Relaxed structures from a DFT study of Al on Pt's site paired with one Pt vacancy in PtAl2 (Fm-3m)

They can include metastable forms and reference structures, such as a clean host or a free molecule. Learned potentials proposed many of the starting structures, and made any amorphous part.

A periodic cell (Al65Pt30), relaxed in r2SCAN:
95
Lattice="-11.8111 0 0 0 0 -11.8111 0 -11.8111 0" pbc="T T T"
Pt -5.916 -11.799 -11.806
Pt -2.966 -8.809 -11.766
Pt -5.891 -5.885 -11.78
Pt -0.05 -5.894 -11.766
Pt -2.974 -2.969 -11.78
Pt -8.871 -2.943 -11.806
Al -10.304 -10.366 -10.394
Al -1.536 -10.378 -10.376
Al -10.292 -7.323 -10.376
Al -7.384 -10.313 -10.322
Al -4.449 -10.327 -10.323
Al -7.398 -7.364 -10.33
Al -4.469 -7.378 -10.337
Al -1.582 -7.278 -10.306
Al -10.344 -4.41 -10.323
Al -7.401 -4.415 -10.325
Al -4.447 -4.412 -10.327
Al -1.481 -4.39 -10.337
Al -10.357 -1.475 -10.322
Al -7.396 -1.464 -10.312
Al -4.444 -1.458 -10.325
Al -1.495 -1.461 -10.33
Pt -8.882 -11.789 -8.851
Pt -2.974 -11.804 -8.851
Pt -5.901 -8.818 -8.852
Al -0.036 -8.824 -8.852
Pt -8.866 -5.885 -8.851
Pt -5.895 -2.964 -8.852
Pt -0.041 -2.958 -8.852
Al -7.384 -10.313 -7.381
Al -4.449 -10.327 -7.38
Al -7.398 -7.364 -7.373
Al -4.47 -7.379 -7.366
Al -1.582 -7.277 -7.397
Al -10.344 -4.41 -7.38
Al -7.401 -4.415 -7.378
Al -4.448 -4.412 -7.375
Al -1.481 -4.39 -7.366
Al -10.357 -1.475 -7.381
Al -7.396 -1.464 -7.391
Al -4.444 -1.458 -7.378
Al -1.495 -1.462 -7.373
Al -10.304 -10.366 -7.308
Al -1.536 -10.379 -7.327
Al -10.292 -7.323 -7.327
Pt -5.916 -11.799 -5.897
Pt -0.019 -11.808 -5.883
Pt -8.863 -8.84 -5.883
Pt -2.965 -8.809 -5.938
Pt -5.891 -5.885 -5.923
Pt -0.05 -5.894 -5.938
Pt -2.974 -2.969 -5.923
Pt -8.871 -2.943 -5.897
Al -10.352 -10.318 -4.411
Al -7.388 -10.316 -4.422
Al -4.427 -10.306 -4.434
Al -1.506 -10.31 -4.423
Al -10.36 -7.353 -4.423
Al -7.385 -7.353 -4.425
Al -4.438 -7.368 -4.419
Al -1.494 -7.366 -4.423
Al -10.364 -4.432 -4.434
Al -7.39 -4.427 -4.427
Al -4.442 -4.418 -4.415
Al -1.492 -4.422 -4.419
Al -10.354 -1.471 -4.422
Al -7.392 -1.468 -4.427
Al -4.432 -1.47 -4.427
Al -1.506 -1.474 -4.425
Pt -8.866 -11.805 -2.946
Pt -2.973 -11.796 -2.946
Pt -5.912 -8.841 -2.946
Pt -0.021 -8.838 -2.946
Pt -8.874 -5.886 -2.946
Pt -2.967 -5.892 -2.946
Pt -5.919 -2.94 -2.946
Pt -0.018 -2.947 -2.946
Al -10.352 -10.318 -1.481
Al -7.388 -10.316 -1.47
Al -4.427 -10.306 -1.458
Al -1.506 -10.31 -1.47
Al -10.36 -7.353 -1.47
Al -7.385 -7.353 -1.467
Al -4.438 -7.367 -1.473
Al -1.494 -7.366 -1.469
Al -10.364 -4.432 -1.458
Al -7.39 -4.427 -1.465
Al -4.442 -4.418 -1.477
Al -1.492 -4.421 -1.473
Al -10.354 -1.471 -1.47
Al -7.392 -1.468 -1.465
Al -4.432 -1.47 -1.465
Al -1.506 -1.474 -1.467
Pt -0.019 -11.807 -0.009
Pt -8.863 -8.84 -0.009

A periodic cell (Al65Pt30), relaxed in r2SCAN:
95
Lattice="-11.8111 0 0 0 0 -11.8111 0 -11.8111 0" pbc="T T T"
Pt -5.873 -11.78 -11.797
Pt -2.932 -8.839 -11.768
Pt -5.922 -5.899 -11.798
Pt -11.803 -0.018 -11.797
Pt -0.093 -6.001 -11.577
Al -10.309 -10.402 -10.354
Al -1.506 -10.426 -10.428
Al -10.249 -7.508 -10.412
Al -4.519 -7.413 -10.428
Al -4.495 -4.405 -10.354
Al -10.25 -4.346 -10.437
Al -1.601 -4.345 -10.412
Al -7.375 -1.472 -10.352
Al -7.336 -10.319 -10.293
Al -4.415 -10.323 -10.291
Al -7.411 -7.37 -10.309
Al -7.433 -4.465 -10.296
Al -10.369 -1.529 -10.295
Al -1.462 -1.508 -10.308
Al -4.412 -1.432 -10.293
Al -1.632 -7.54 -10.109
Al -11.755 -5.851 -8.876
Pt -5.921 -2.961 -8.872
Pt -8.865 -0.017 -8.872
Pt -2.872 -11.773 -8.825
Pt -5.866 -8.779 -8.825
Pt -9.044 -5.974 -8.824
Pt -0.067 -3.141 -8.824
Al -1.264 -10.092 -7.631
Pt -1.498 -7.407 -7.642
Al -4.184 -7.171 -7.631
Al -10.255 -10.415 -7.378
Al -4.452 -10.359 -7.418
Al -7.357 -10.326 -7.411
Al -7.428 -7.373 -7.398
Al -7.42 -4.457 -7.407
Al -4.507 -4.352 -7.378
Al -10.36 -1.516 -7.407
Al -7.369 -1.465 -7.391
Al -4.419 -1.454 -7.411
Al -1.466 -1.524 -7.398
Al -10.513 -7.583 -7.301
Al -1.677 -4.609 -7.301
Al -10.248 -4.345 -7.234
Pt -0.038 -11.764 -5.998
Al -2.851 -8.758 -6.013
Pt -5.856 -5.945 -5.998
Pt -5.887 -11.794 -5.92
Pt -8.881 -8.878 -5.926
Pt -11.765 -5.86 -5.874
Pt -2.971 -2.977 -5.926
Pt -8.813 -2.909 -5.864
Al -7.378 -7.371 -4.454
Al -7.353 -4.476 -4.461
Al -1.464 -1.474 -4.454
Al -10.38 -1.449 -4.46
Al -1.42 -10.354 -4.403
Al -10.361 -10.333 -4.435
Al -7.376 -10.317 -4.448
Al -4.422 -10.329 -4.448
Al -10.302 -7.368 -4.409
Al -4.446 -7.327 -4.404
Al -1.397 -7.304 -4.386
Al -4.426 -4.458 -4.435
Al -10.326 -4.422 -4.393
Al -1.461 -4.398 -4.408
Al -4.41 -1.472 -4.448
Al -7.349 -1.445 -4.422
Pt -8.866 -11.801 -2.976
Pt -2.942 -11.789 -2.981
Pt -5.882 -8.849 -2.981
Pt -5.894 -2.962 -2.976
Pt -11.799 -8.832 -2.943
Pt -8.854 -5.909 -2.929
Pt -2.925 -5.895 -2.943
Pt -0.002 -2.95 -2.929
Al -10.345 -10.341 -1.492
Al -7.352 -10.335 -1.502
Al -4.4 -10.307 -1.477
Al -1.466 -10.325 -1.486
Al -7.372 -7.405 -1.479
Al -4.418 -7.373 -1.486
Al -7.378 -4.425 -1.485
Al -4.433 -4.441 -1.492
Al -10.329 -1.474 -1.485
Al -7.354 -1.451 -1.489
Al -1.498 -1.468 -1.479
Al -4.428 -1.448 -1.502
Al -10.356 -7.366 -1.445
Al -1.468 -7.375 -1.435
Al -10.384 -4.48 -1.445
Al -1.459 -4.452 -1.445
Pt -8.842 -8.912 -0.003
Pt -8.837 -2.933 -0.036
Pt -3.005 -2.938 -0.003

A periodic cell (Al65Pt30), relaxed in r2SCAN:
95
Lattice="-11.8111 0 0 0 0 -11.8111 0 -11.8111 0" pbc="T T T"
Pt -11.775 -11.787 -11.8
Pt -8.854 -8.858 -11.804
Pt -11.774 -5.93 -11.801
Al -10.302 -10.334 -10.357
Al -7.348 -10.333 -10.354
Al -4.405 -10.33 -10.359
Al -1.457 -10.344 -10.379
Al -10.302 -7.383 -10.356
Al -7.347 -7.385 -10.354
Al -4.405 -7.388 -10.359
Al -1.456 -7.374 -10.381
Al -10.306 -4.422 -10.352
Al -10.307 -1.485 -10.351
Al -7.358 -4.434 -10.342
Al -4.384 -4.442 -10.336
Al -1.445 -4.427 -10.347
Al -7.359 -1.472 -10.342
Al -4.385 -1.465 -10.337
Al -1.446 -1.48 -10.348
Pt -8.858 -11.787 -8.883
Pt -2.888 -11.773 -8.875
Pt -5.883 -8.859 -8.884
Pt -8.857 -5.93 -8.884
Pt -2.886 -5.946 -8.874
Pt -11.782 -2.954 -8.877
Pt -5.874 -2.954 -8.882
Al -1.356 -10.315 -7.492
Al -1.352 -7.407 -7.495
Al -4.456 -10.384 -7.446
Al -10.279 -10.344 -7.39
Al -7.35 -10.338 -7.404
Al -10.277 -7.374 -7.391
Al -7.35 -7.381 -7.405
Al -4.457 -7.335 -7.446
Al -10.311 -4.427 -7.402
Al -7.363 -4.432 -7.416
Al -4.388 -4.431 -7.416
Al -1.444 -4.431 -7.403
Al -10.311 -1.48 -7.401
Al -7.363 -1.475 -7.415
Al -4.388 -1.477 -7.416
Al -1.444 -1.477 -7.403
Pt -11.783 -11.773 -5.96
Pt -8.846 -8.86 -5.951
Pt -11.784 -5.947 -5.961
Al -2.901 -8.86 -5.946
Pt -5.885 -5.89 -5.929
Pt -8.836 -2.954 -5.928
Pt -2.916 -2.954 -5.931
Pt -5.885 -0.017 -5.929
Al -7.364 -10.33 -4.456
Al -7.364 -7.388 -4.456
Al -10.322 -4.442 -4.463
Al -7.36 -4.429 -4.453
Al -4.397 -4.418 -4.45
Al -1.431 -4.431 -4.459
Al -10.321 -1.465 -4.463
Al -7.36 -1.478 -4.453
Al -4.396 -1.489 -4.451
Al -1.431 -1.477 -4.459
Al -4.444 -10.402 -4.403
Al -1.401 -10.384 -4.391
Al -10.299 -10.33 -4.442
Al -10.299 -7.388 -4.442
Al -4.444 -7.316 -4.403
Al -1.401 -7.335 -4.39
Pt -11.774 -8.86 -2.964
Pt -5.867 -8.859 -2.98
Pt -8.832 -5.904 -2.97
Pt -2.918 -5.891 -2.961
Pt -11.776 -2.954 -2.973
Pt -5.883 -2.953 -2.964
Pt -8.832 -0.003 -2.969
Pt -2.918 -0.017 -2.962
Al -10.304 -10.333 -1.499
Al -7.353 -10.319 -1.494
Al -4.391 -10.33 -1.483
Al -1.442 -10.338 -1.497
Al -10.304 -7.385 -1.5
Al -7.353 -7.399 -1.494
Al -4.391 -7.389 -1.483
Al -1.442 -7.381 -1.497
Al -10.316 -4.434 -1.489
Al -7.357 -4.435 -1.49
Al -4.394 -4.429 -1.487
Al -1.431 -4.432 -1.484
Al -10.317 -1.472 -1.488
Al -7.357 -1.472 -1.49
Al -4.394 -1.478 -1.487
Al -1.431 -1.475 -1.484
Pt -2.896 -8.86 -0.001
Pt -5.877 -5.904 -0.015
Pt -8.829 -2.953 -0.018
Pt -2.919 -2.954 -0.011
Pt -5.878 -0.003 -0.015

A periodic cell (Al65Pt30), relaxed in r2SCAN:
95
Lattice="-11.8111 0 0 0 0 -11.8111 0 -11.8111 0" pbc="T T T"
Pt -8.868 -8.895 -11.786
Pt -2.897 -8.886 -11.771
Pt -11.793 -5.97 -11.771
Pt -11.784 0 -11.786
Al -4.467 -7.456 -10.382
Al -4.454 -4.414 -10.4
Al -1.411 -4.401 -10.382
Al -10.311 -10.367 -10.333
Al -7.358 -10.365 -10.331
Al -4.415 -10.369 -10.329
Al -1.466 -10.39 -10.343
Al -1.365 -7.502 -10.312
Al -10.289 -7.401 -10.343
Al -7.36 -7.415 -10.336
Al -10.309 -4.453 -10.329
Al -7.374 -4.466 -10.328
Al -10.314 -1.51 -10.331
Al -7.363 -1.505 -10.318
Al -4.401 -1.494 -10.328
Al -1.452 -1.507 -10.336
Pt -5.892 -8.894 -8.857
Pt -8.857 -5.962 -8.857
Al -2.912 -5.956 -8.858
Pt -11.784 -2.975 -8.857
Pt -5.877 -2.991 -8.858
Pt -8.863 -0.004 -8.858
Pt -2.906 -0.011 -8.857
Al -10.311 -10.367 -7.382
Al -7.358 -10.365 -7.384
Al -4.415 -10.37 -7.386
Al -1.466 -10.39 -7.372
Al -1.365 -7.502 -7.402
Al -10.289 -7.401 -7.372
Al -7.36 -7.415 -7.379
Al -10.309 -4.453 -7.386
Al -7.374 -4.466 -7.387
Al -10.314 -1.51 -7.384
Al -7.363 -1.505 -7.398
Al -4.401 -1.494 -7.387
Al -1.452 -1.507 -7.379
Al -4.466 -7.457 -7.333
Al -4.454 -4.414 -7.315
Al -1.411 -4.401 -7.333
Pt -8.868 -8.894 -5.929
Pt -2.897 -8.886 -5.943
Pt -11.793 -5.97 -5.943
Pt -5.895 -5.94 -5.889
Pt -8.842 -2.98 -5.903
Pt -2.928 -2.972 -5.889
Pt -11.784 0 -5.929
Pt -5.887 -0.026 -5.903
Al -10.316 -10.362 -4.421
Al -7.368 -10.352 -4.433
Al -1.455 -10.358 -4.425
Al -4.394 -10.348 -4.44
Al -10.32 -7.412 -4.425
Al -7.373 -7.426 -4.431
Al -4.398 -7.427 -4.428
Al -1.454 -7.414 -4.429
Al -10.331 -4.473 -4.44
Al -7.37 -4.463 -4.428
Al -4.406 -4.461 -4.417
Al -1.441 -4.469 -4.428
Al -10.326 -1.499 -4.433
Al -7.367 -1.501 -4.433
Al -4.404 -1.497 -4.428
Al -1.441 -1.494 -4.431
Pt -11.791 -8.887 -2.952
Pt -5.884 -8.893 -2.952
Pt -8.846 -5.938 -2.952
Pt -2.926 -5.941 -2.952
Pt -11.785 -2.983 -2.952
Pt -5.892 -2.975 -2.952
Pt -8.839 -0.028 -2.952
Pt -2.929 -0.021 -2.952
Al -10.316 -10.362 -1.483
Al -7.368 -10.353 -1.471
Al -1.456 -10.358 -1.478
Al -4.394 -10.347 -1.463
Al -10.321 -7.412 -1.478
Al -7.373 -7.426 -1.473
Al -4.398 -7.427 -1.475
Al -1.454 -7.414 -1.475
Al -10.331 -4.473 -1.463
Al -7.37 -4.463 -1.476
Al -4.406 -4.461 -1.487
Al -1.441 -4.469 -1.475
Al -10.326 -1.499 -1.471
Al -7.367 -1.501 -1.471
Al -4.404 -1.497 -1.476
Al -1.441 -1.494 -1.473
Pt -5.896 -5.94 -0.015
Pt -8.842 -2.98 -0.001
Pt -2.928 -2.972 -0.015
Pt -5.887 -0.026 -0.001

A periodic cell (Al65Pt30), relaxed in r2SCAN:
95
Lattice="-11.8111 0 0 0 0 -11.8111 0 -11.8111 0" pbc="T T T"
Pt -8.857 -8.912 -11.807
Pt -3.011 -8.866 -11.78
Pt -5.931 -5.917 -11.76
Pt -3.013 -2.966 -11.783
Pt -5.925 -0.006 -11.778
Pt -0.034 -0.008 -11.754
Pt -0.06 -5.921 -11.664
Al -10.284 -7.505 -10.385
Al -4.506 -7.415 -10.351
Al -10.275 -4.358 -10.39
Al -4.456 -10.358 -10.297
Al -10.395 -10.324 -10.265
Al -7.388 -10.333 -10.274
Al -1.502 -10.33 -10.298
Al -7.422 -7.397 -10.287
Al -1.627 -7.433 -10.348
Al -7.431 -4.455 -10.294
Al -4.496 -4.424 -10.325
Al -1.62 -4.404 -10.345
Al -10.381 -1.494 -10.28
Al -7.408 -1.476 -10.288
Al -4.454 -1.468 -10.288
Al -1.508 -1.493 -10.293
Pt -2.957 -11.805 -8.806
Pt -5.873 -8.828 -8.793
Pt -0.119 -8.722 -8.771
Al -11.795 -5.956 -8.793
Pt -8.983 -5.927 -8.822
Pt -0.06 -3.084 -8.828
Pt -5.931 -2.989 -8.832
Pt -8.905 -0.005 -8.823
Al -4.451 -10.358 -7.387
Al -1.468 -10.374 -7.383
Al -10.374 -10.335 -7.362
Al -7.399 -10.341 -7.369
Al -7.409 -7.39 -7.359
Al -4.404 -7.346 -7.403
Al -7.423 -4.462 -7.351
Al -10.378 -1.497 -7.358
Al -4.458 -1.48 -7.369
Al -1.497 -1.507 -7.36
Al -10.253 -7.498 -7.251
Al -4.506 -4.398 -7.334
Al -1.626 -4.4 -7.316
Al -7.399 -1.475 -7.348
Al -1.779 -7.544 -7.205
Al -10.284 -4.363 -7.244
Pt -0.119 -5.977 -6.027
Pt -5.882 -11.782 -5.885
Pt -0.052 -11.807 -5.89
Pt -5.873 -5.955 -5.92
Pt -3.011 -2.969 -5.883
Pt -8.848 -8.91 -5.839
Pt -8.857 -2.941 -5.837
Al -10.368 -10.351 -4.398
Al -7.385 -10.363 -4.386
Al -4.436 -10.35 -4.398
Al -1.48 -10.349 -4.4
Al -10.374 -7.386 -4.413
Al -7.399 -7.379 -4.407
Al -4.451 -7.361 -4.391
Al -1.468 -7.366 -4.375
Al -10.395 -4.483 -4.424
Al -7.388 -4.474 -4.415
Al -4.456 -4.452 -4.39
Al -1.502 -4.45 -4.419
Al -10.381 -1.488 -4.404
Al -7.378 -1.466 -4.409
Al -4.446 -1.486 -4.399
Al -1.504 -1.506 -4.407
Pt -2.962 -11.795 -2.954
Pt -5.882 -8.863 -2.967
Pt -0.052 -8.858 -2.942
Pt -8.905 -5.926 -2.933
Pt -2.957 -5.942 -2.944
Pt -5.925 -2.971 -2.931
Pt -0.034 -2.994 -2.93
Pt -8.892 -0.013 -2.925
Al -7.378 -10.34 -1.472
Al -4.446 -10.35 -1.451
Al -7.399 -7.401 -1.463
Al -4.458 -7.379 -1.457
Al -7.408 -4.461 -1.462
Al -4.453 -4.46 -1.469
Al -10.389 -1.486 -1.451
Al -7.385 -1.472 -1.466
Al -4.439 -1.473 -1.464
Al -10.381 -10.344 -1.45
Al -1.504 -10.341 -1.431
Al -10.378 -7.39 -1.441
Al -1.497 -7.389 -1.431
Al -10.381 -4.469 -1.443
Al -1.508 -4.456 -1.444
Al -1.51 -1.488 -1.45
Pt -8.86 -2.932 -0.006

A periodic cell (Al65Pt30), relaxed in r2SCAN:
95
Lattice="-11.8111 0 0 0 0 -11.8111 0 -11.8111 0" pbc="T T T"
Pt -8.862 -8.874 -11.759
Pt -5.774 -5.936 -11.751
Pt -2.936 -3.099 -11.751
Pt -8.849 -3.009 -11.778
Pt -11.81 -0.01 -11.759
Pt -5.863 -0.023 -11.778
Pt -2.88 -8.737 -11.693
Pt -0.135 -5.992 -11.693
Al -10.318 -10.365 -10.33
Al -7.351 -10.356 -10.307
Al -1.492 -10.389 -10.343
Al -4.406 -10.345 -10.31
Al -10.295 -7.381 -10.343
Al -7.351 -7.404 -10.314
Al -10.338 -4.466 -10.31
Al -7.364 -4.471 -10.303
Al -10.327 -1.522 -10.307
Al -7.369 -1.503 -10.301
Al -4.401 -1.508 -10.303
Al -1.468 -1.522 -10.314
Al -4.458 -7.449 -10.186
Al -4.454 -4.419 -10.192
Al -1.424 -4.415 -10.186
Al -1.313 -7.559 -10.031
Pt -8.863 -5.958 -8.854
Pt -2.914 -0.009 -8.854
Pt -5.888 -8.881 -8.8
Pt -11.802 -2.985 -8.8
Pt -5.891 -2.982 -8.798
Pt -8.872 0 -8.849
Al -10.318 -10.365 -7.376
Al -7.37 -10.365 -7.365
Al -4.405 -10.374 -7.356
Al -1.496 -10.373 -7.36
Al -10.31 -7.377 -7.36
Al -7.376 -7.395 -7.353
Al -1.511 -7.362 -7.407
Al -10.31 -4.467 -7.356
Al -7.388 -4.476 -7.358
Al -10.318 -1.502 -7.365
Al -7.383 -1.489 -7.372
Al -4.396 -1.484 -7.358
Al -1.477 -1.496 -7.353
Al -4.458 -7.43 -7.306
Al -4.433 -4.44 -7.315
Al -1.442 -4.414 -7.306
Pt -11.804 -11.797 -5.929
Pt -8.886 -8.879 -5.929
Pt -2.901 -8.844 -5.938
Pt -0.029 -5.971 -5.938
Pt -5.868 -5.932 -5.88
Pt -8.85 -2.986 -5.886
Pt -2.94 -3.004 -5.88
Pt -5.886 -0.022 -5.886
Al -10.305 -10.379 -4.426
Al -7.391 -10.355 -4.434
Al -1.477 -10.357 -4.412
Al -4.383 -10.349 -4.423
Al -10.326 -7.395 -4.412
Al -7.382 -7.416 -4.412
Al -4.395 -7.413 -4.389
Al -1.467 -7.406 -4.403
Al -10.335 -4.489 -4.423
Al -7.381 -4.476 -4.403
Al -4.402 -4.47 -4.381
Al -1.459 -4.477 -4.389
Al -10.328 -1.481 -4.434
Al -7.385 -1.487 -4.426
Al -4.396 -1.491 -4.403
Al -1.456 -1.49 -4.412
Pt -11.758 -8.926 -2.964
Pt -5.916 -8.927 -2.954
Pt -11.756 -2.956 -2.954
Pt -5.925 -2.947 -2.952
Pt -8.852 -5.941 -2.906
Pt -8.844 -0.028 -2.919
Pt -2.931 -0.02 -2.906
Pt -2.93 -5.942 -2.828
Al -1.359 -7.513 -1.559
Al -4.495 -7.52 -1.528
Al -4.499 -4.373 -1.536
Al -1.352 -4.378 -1.528
Al -10.317 -10.366 -1.443
Al -7.37 -10.359 -1.43
Al -1.471 -10.35 -1.437
Al -4.374 -10.339 -1.416
Al -10.333 -7.402 -1.437
Al -7.361 -7.406 -1.433
Al -10.344 -4.498 -1.416
Al -7.363 -4.484 -1.431
Al -10.324 -1.503 -1.43
Al -7.371 -1.502 -1.422
Al -4.388 -1.509 -1.431
Al -1.466 -1.512 -1.433
Al -2.901 -5.971 -0.018

A periodic cell (Al65Pt30), relaxed in r2SCAN:
95
Lattice="-11.8111 0 0 0 0 -11.8111 0 -11.8111 0" pbc="T T T"
Pt -8.872 -8.92 -11.783
Pt -2.961 -8.918 -11.78
Pt -5.914 -5.94 -11.754
Pt -3.006 -2.952 -11.807
Pt -5.912 -0.021 -11.778
Pt -0.012 -0.027 -11.76
Pt -0.015 -5.967 -11.665
Al -1.51 -10.412 -10.351
Al -10.265 -4.371 -10.39
Al -1.6 -4.38 -10.385
Al -10.33 -10.403 -10.325
Al -7.374 -10.36 -10.288
Al -4.453 -10.362 -10.297
Al -10.309 -7.527 -10.345
Al -1.528 -7.533 -10.349
Al -7.399 -7.415 -10.293
Al -4.425 -7.408 -10.298
Al -7.401 -4.476 -10.279
Al -4.419 -4.49 -10.266
Al -10.361 -1.526 -10.293
Al -7.382 -1.504 -10.287
Al -4.428 -1.483 -10.274
Al -1.492 -1.518 -10.286
Pt -2.923 -11.778 -8.792
Pt -5.9 -8.864 -8.806
Pt -8.991 -5.966 -8.828
Pt -2.817 -6.025 -8.771
Al -0.052 -5.891 -8.792
Pt -0.022 -3.079 -8.822
Pt -5.911 -3.001 -8.823
Pt -8.895 -0.027 -8.832
Al -7.386 -10.365 -7.369
Al -4.454 -10.358 -7.388
Al -1.437 -10.311 -7.405
Al -7.413 -7.404 -7.36
Al -4.469 -7.376 -7.382
Al -7.403 -4.474 -7.358
Al -4.43 -4.47 -7.362
Al -10.368 -1.518 -7.351
Al -4.436 -1.495 -7.369
Al -1.485 -1.504 -7.358
Al -10.304 -10.413 -7.333
Al -10.306 -7.533 -7.315
Al -1.592 -4.349 -7.25
Al -7.381 -1.495 -7.348
Al -1.64 -7.687 -7.203
Al -10.27 -4.38 -7.243
Pt -0.073 -6.026 -6.026
Pt -5.877 -11.79 -5.885
Pt -0.05 -11.781 -5.92
Pt -8.875 -8.918 -5.883
Pt -5.901 -5.959 -5.89
Pt -8.847 -2.953 -5.837
Pt -3.005 -2.944 -5.838
Al -10.357 -10.363 -4.39
Al -7.392 -10.353 -4.399
Al -1.455 -10.359 -4.39
Al -4.446 -10.343 -4.398
Al -10.356 -7.408 -4.418
Al -7.412 -7.411 -4.408
Al -4.443 -7.387 -4.4
Al -1.462 -7.375 -4.374
Al -10.389 -4.491 -4.424
Al -7.394 -4.477 -4.404
Al -4.446 -4.464 -4.397
Al -1.481 -4.47 -4.413
Al -10.38 -1.484 -4.415
Al -7.372 -1.473 -4.409
Al -4.458 -1.481 -4.385
Al -1.474 -1.495 -4.407
Pt -2.958 -11.789 -2.966
Pt -5.89 -8.868 -2.954
Pt -0.037 -8.864 -2.944
Pt -2.954 -5.958 -2.941
Pt -8.9 -5.94 -2.93
Pt -5.919 -2.988 -2.924
Pt -0.021 -3.001 -2.932
Pt -8.877 -0.021 -2.931
Al -10.367 -10.36 -1.469
Al -4.445 -10.353 -1.451
Al -1.474 -10.364 -1.457
Al -7.379 -10.346 -1.464
Al -7.392 -4.485 -1.451
Al -10.367 -1.504 -1.461
Al -7.378 -1.481 -1.465
Al -4.435 -1.473 -1.471
Al -1.496 -1.495 -1.462
Al -10.362 -7.415 -1.444
Al -7.394 -7.417 -1.45
Al -4.436 -7.411 -1.431
Al -1.483 -7.404 -1.431
Al -10.375 -4.476 -1.443
Al -4.439 -4.476 -1.449
Al -1.485 -4.474 -1.44
Pt -8.838 -2.955 -0.005

A periodic cell (Al65Pt30), relaxed in r2SCAN:
95
Lattice="-11.8111 0 0 0 0 -11.8111 0 -11.8111 0" pbc="T T T"
Pt 0 -11.796 -11.781
Pt -5.889 -5.906 -11.781
Pt -2.928 -8.834 -11.741
Pt -0.047 -5.954 -11.612
Al -10.26 -7.504 -10.388
Al -1.597 -4.357 -10.387
Al -10.224 -4.32 -10.44
Al -10.307 -10.375 -10.347
Al -1.483 -10.37 -10.344
Al -7.36 -10.336 -10.316
Al -4.433 -10.339 -10.312
Al -7.399 -7.372 -10.327
Al -4.464 -7.39 -10.344
Al -7.402 -4.442 -10.318
Al -4.469 -4.402 -10.346
Al -10.347 -1.498 -10.318
Al -7.373 -1.469 -10.328
Al -4.429 -1.456 -10.316
Al -1.465 -1.495 -10.327
Al -1.558 -7.459 -10.215
Pt -8.877 -11.808 -8.858
Pt -2.912 -11.8 -8.858
Pt -5.894 -8.819 -8.858
Pt -8.978 -5.934 -8.858
Al -11.735 -5.831 -8.858
Pt -0.027 -3.073 -8.858
Pt -5.902 -2.972 -8.858
Al -1.56 -7.457 -7.501
Al -10.306 -10.376 -7.369
Al -1.484 -10.37 -7.372
Al -7.361 -10.336 -7.4
Al -4.433 -10.339 -7.404
Al -7.399 -7.372 -7.389
Al -4.464 -7.39 -7.372
Al -7.402 -4.442 -7.398
Al -4.469 -4.403 -7.37
Al -10.347 -1.498 -7.398
Al -7.374 -1.469 -7.388
Al -4.429 -1.456 -7.4
Al -1.466 -1.495 -7.389
Al -10.26 -7.503 -7.327
Al -1.599 -4.357 -7.329
Al -10.224 -4.32 -7.276
Pt -0.047 -5.954 -6.104
Pt -2.928 -8.834 -5.975
Pt -5.887 -11.793 -5.905
Pt 0 -11.795 -5.935
Pt -8.852 -8.896 -5.895
Pt -5.889 -5.906 -5.935
Pt -8.821 -2.916 -5.855
Pt -2.99 -2.947 -5.896
Al -10.358 -7.361 -4.456
Al -1.461 -7.368 -4.471
Al -10.369 -4.465 -4.45
Al -1.454 -4.454 -4.456
Al -10.358 -10.328 -4.414
Al -7.359 -10.325 -4.416
Al -4.395 -10.302 -4.443
Al -1.47 -10.312 -4.434
Al -7.38 -7.376 -4.429
Al -4.406 -7.376 -4.434
Al -7.379 -4.454 -4.423
Al -4.421 -4.454 -4.414
Al -10.359 -1.474 -4.423
Al -7.355 -1.45 -4.411
Al -4.418 -1.454 -4.416
Al -1.469 -1.475 -4.43
Pt -8.868 -11.798 -2.952
Pt -2.934 -11.786 -2.952
Pt -5.879 -8.841 -2.953
Pt -0.01 -8.816 -2.952
Pt -8.89 -5.914 -2.952
Pt -2.909 -5.916 -2.953
Pt -5.891 -2.963 -2.953
Pt -0.007 -2.985 -2.953
Al -10.358 -10.328 -1.491
Al -7.359 -10.325 -1.49
Al -4.395 -10.302 -1.462
Al -1.47 -10.312 -1.471
Al -7.379 -7.375 -1.475
Al -4.406 -7.376 -1.471
Al -10.369 -4.465 -1.454
Al -7.379 -4.454 -1.482
Al -4.421 -4.454 -1.491
Al -10.359 -1.475 -1.482
Al -7.355 -1.45 -1.494
Al -4.418 -1.454 -1.489
Al -1.469 -1.475 -1.475
Al -10.358 -7.361 -1.449
Al -1.461 -7.368 -1.433
Al -1.454 -4.454 -1.449
Pt -8.821 -2.916 -0.05
Pt -5.887 -11.793 0
Pt -8.852 -8.896 -0.01
Pt -2.99 -2.948 -0.009
